Relaxed structures: P63/mmc LiO(10-10) on P63mc AlN(10-10)

2 cells of LiO(10-10) on 3 of AlN(10-10), with [1-210] along [1-210]; the film is strained by +0.0% and −1.4% in the plane and +0.1% along its normal. The learned potential PET-MAD placed the film on the substrate, for up to three pairs of terminations. DFT then relaxed up to 6 Å on each side of the interface, with the rest of the substrate held and the rest of the film rigid, and the same atoms of each slab alone.

The interface (42 Al, 48 Li, 42 N and 48 O atoms), relaxed in r2SCAN+rVV10:
180
Lattice="3.1016 0 0 0 14.9154 0 0 0 50.4" pbc="T T F"
N 3.1 3.088 7.587
N 3.1 8.06 7.587
N 3.1 13.032 7.587
Al 3.099 4.838 7.783
Al 3.099 9.81 7.783
Al 3.099 14.782 7.783
N 1.548 0.605 8.416
Al 1.55 2.504 8.353
N 1.548 5.576 8.416
Al 1.55 7.476 8.353
N 1.548 10.548 8.416
Al 1.55 12.448 8.353
N 1.55 3.065 10.226
N 1.55 8.037 10.226
N 1.55 13.008 10.226
Al 1.55 4.949 10.262
Al 1.55 9.921 10.262
Al 1.55 14.893 10.262
N 3.1 0.586 11.112
Al 3.1 2.49 11.108
N 3.1 5.558 11.112
Al 3.1 7.461 11.108
N 3.1 10.53 11.112
Al 3.1 12.433 11.108
N 0 3.066 12.907
Al 0 4.963 12.907
N 0 8.038 12.907
Al 0 9.935 12.907
N 0 13.01 12.907
Al 0 14.907 12.907
N 1.551 0.58 13.802
Al 1.551 2.478 13.802
N 1.551 5.552 13.802
Al 1.551 7.449 13.802
N 1.551 10.524 13.802
Al 1.551 12.421 13.802
N 1.551 3.066 15.593
Al 1.551 4.963 15.593
N 1.551 8.038 15.593
Al 1.551 9.935 15.593
N 1.551 13.01 15.593
Al 1.551 14.907 15.593
N 0 0.58 16.488
Al 0 2.478 16.488
N 0 5.552 16.488
Al 0 7.449 16.488
N 0 10.524 16.488
Al 0 12.421 16.488
N 0 3.066 18.279
Al 0 4.963 18.279
N 0 8.038 18.279
Al 0 9.935 18.279
N 0 13.01 18.279
Al 0 14.907 18.279
N 1.551 0.58 19.174
Al 1.551 2.478 19.174
N 1.551 5.552 19.174
Al 1.551 7.449 19.174
N 1.551 10.524 19.174
Al 1.551 12.421 19.174
N 1.559 3.082 20.951
Al 1.553 4.997 20.958
N 1.555 8.039 20.973
Al 1.547 9.943 21.004
N 1.539 12.992 20.984
Al 1.561 14.878 20.953
N 0.015 0.581 21.823
Al 0.009 2.461 21.769
N 0.001 5.564 21.828
Al 0.005 7.471 21.875
N 3.097 10.503 21.916
Al 3.085 12.387 21.896
N 0.017 3.072 23.593
Al 3.098 4.977 23.621
Al 0.041 14.908 23.634
N 0.018 8.023 23.701
N 3.051 13.033 23.694
Al 3.093 9.945 23.806
Al 1.57 2.367 24.226
N 1.596 0.612 24.48
N 1.543 5.485 24.485
Al 1.572 7.351 24.502
Al 1.484 12.363 24.545
N 1.541 10.54 24.633
Li 3.052 5.865 26.086
Li 2.304 14.507 26.054
O 1.913 7.488 26.31
O 1.397 12.786 26.358
Li 1.308 10.766 26.754
O 0.78 14.012 26.963
O 1.515 6.331 27.2
Li 1.414 8.228 27.967
Li 1.413 4.307 28.075
O 2.87 10.594 28.102
Li 1.271 0.57 28.169
Li 2.899 12.95 28.298
O 2.876 1.767 28.637
O 2.946 3.288 28.609
Li 2.893 6.409 28.727
O 2.975 9.19 28.683
Li 1.385 10.219 29.369
Li 1.359 2.487 29.624
O 1.327 5.529 29.645
O 1.376 12.945 29.627
O 1.347 7.044 29.726
O 1.423 14.454 29.72
Li 2.942 0.537 30.492
Li 2.915 4.437 30.562
Li 2.927 8.24 30.553
Li 2.924 12.012 30.599
O 1.374 10.781 31.286
O 1.373 1.791 31.413
O 1.372 3.319 31.394
O 1.378 9.266 31.421
Li 1.377 13.747 31.435
Li 1.371 6.31 31.457
Li 2.925 2.562 32.321
O 2.925 5.532 32.322
O 2.925 7.049 32.321
Li 2.925 10.019 32.321
O 2.925 12.99 32.322
O 2.925 14.507 32.321
Li 1.374 0.697 33.216
Li 1.374 4.427 33.219
Li 1.374 8.154 33.216
Li 1.374 11.884 33.219
O 2.925 1.803 34.113
O 2.924 3.32 34.114
Li 2.925 6.29 34.114
O 2.925 9.261 34.113
O 2.924 10.778 34.114
Li 2.925 13.748 34.114
Li 1.374 2.562 35.01
O 1.374 5.532 35.01
O 1.374 7.049 35.01
Li 1.374 10.019 35.01
O 1.374 12.99 35.01
O 1.374 14.507 35.01
Li 2.925 0.697 35.905
Li 2.925 4.427 35.907
Li 2.925 8.154 35.905
Li 2.925 11.884 35.907
O 1.375 1.803 36.802
O 1.374 3.32 36.803
Li 1.374 6.29 36.802
O 1.375 9.261 36.802
O 1.374 10.778 36.803
Li 1.374 13.748 36.802
Li 2.925 2.562 37.699
O 2.925 5.532 37.699
O 2.925 7.049 37.699
Li 2.925 10.019 37.699
O 2.925 12.99 37.699
O 2.925 14.507 37.699
Li 1.374 0.673 38.584
Li 1.372 4.452 38.588
Li 1.374 8.13 38.584
Li 1.372 11.909 38.588
O 2.929 1.8 39.468
O 2.927 3.321 39.472
Li 2.925 6.289 39.512
O 2.929 9.257 39.468
O 2.927 10.779 39.472
Li 2.925 13.747 39.512
Li 1.378 2.561 40.349
Li 1.378 10.019 40.349
O 1.374 5.527 40.405
O 1.375 7.049 40.407
O 1.374 12.985 40.405
O 1.375 14.507 40.407
Li 2.923 0.653 41.158
Li 2.923 4.467 41.166
Li 2.923 8.111 41.158
Li 2.923 11.925 41.166
O 1.384 1.789 42.134
O 1.384 3.331 42.141
O 1.384 9.246 42.134
O 1.384 10.789 42.141
Li 2.935 2.558 42.858
Li 2.935 10.015 42.858

The strained slab of P63/mmc LiO(10-10) alone (48 Li and 48 O atoms), relaxed in r2SCAN+rVV10:
96
Lattice="3.1016 0 0 0 14.9154 0 0 0 30.24" pbc="T T F"
Li 1.389 6.274 6.795
Li 1.387 13.733 6.795
O 2.939 5.502 7.518
O 2.939 7.047 7.517
O 2.937 12.961 7.518
O 2.937 14.505 7.517
Li 1.385 0.735 8.517
Li 1.385 4.359 8.518
Li 1.385 8.193 8.516
Li 1.385 11.816 8.518
O 2.936 1.789 9.261
O 2.936 3.305 9.261
Li 2.937 6.276 9.311
O 2.936 9.247 9.261
O 2.936 10.762 9.261
Li 2.937 13.734 9.312
Li 1.385 2.547 10.172
O 1.386 5.514 10.205
O 1.386 7.039 10.204
Li 1.385 10.005 10.172
O 1.386 12.972 10.205
O 1.385 14.496 10.204
Li 2.936 0.698 11.091
Li 2.936 4.398 11.092
Li 2.936 8.156 11.091
Li 2.935 11.856 11.092
O 1.385 1.786 11.978
O 1.385 3.311 11.978
Li 1.385 6.277 11.99
O 1.385 9.244 11.978
O 1.385 10.768 11.978
Li 1.385 13.735 11.99
Li 2.935 2.549 12.877
O 2.935 5.519 12.878
O 2.936 7.036 12.877
Li 2.935 10.007 12.877
O 2.935 12.977 12.878
O 2.936 14.494 12.877
Li 1.385 0.684 13.772
Li 1.385 4.414 13.775
Li 1.385 8.142 13.772
Li 1.385 11.872 13.775
O 2.936 1.791 14.669
O 2.935 3.307 14.67
Li 2.935 6.278 14.67
O 2.936 9.248 14.669
O 2.935 10.765 14.67
Li 2.935 13.735 14.67
Li 1.385 2.549 15.566
O 1.384 5.519 15.566
O 1.385 7.036 15.566
Li 1.385 10.007 15.566
O 1.384 12.977 15.566
O 1.385 14.494 15.566
Li 2.935 0.684 16.461
Li 2.935 4.414 16.463
Li 2.935 8.142 16.461
Li 2.935 11.872 16.463
O 1.385 1.791 17.358
O 1.384 3.307 17.359
Li 1.385 6.278 17.358
O 1.385 9.248 17.358
O 1.384 10.765 17.359
Li 1.385 13.735 17.358
Li 2.935 2.549 18.255
O 2.935 5.519 18.255
O 2.936 7.036 18.255
Li 2.935 10.007 18.255
O 2.935 12.977 18.255
O 2.936 14.494 18.255
Li 1.384 0.66 19.14
Li 1.382 4.439 19.144
Li 1.384 8.118 19.14
Li 1.382 11.896 19.144
O 2.939 1.787 20.024
O 2.938 3.308 20.028
O 2.939 9.244 20.024
O 2.938 10.766 20.028
Li 2.936 6.277 20.068
Li 2.936 13.734 20.068
Li 1.388 2.548 20.905
Li 1.388 10.006 20.905
O 1.385 5.515 20.961
O 1.385 7.037 20.962
O 1.385 12.972 20.961
O 1.385 14.494 20.962
Li 2.934 0.64 21.714
Li 2.934 4.455 21.722
Li 2.934 8.098 21.714
Li 2.934 11.912 21.722
O 1.394 1.776 22.69
O 1.395 3.318 22.697
O 1.394 9.234 22.69
O 1.395 10.776 22.697
Li 2.946 2.545 23.414
Li 2.946 10.003 23.414
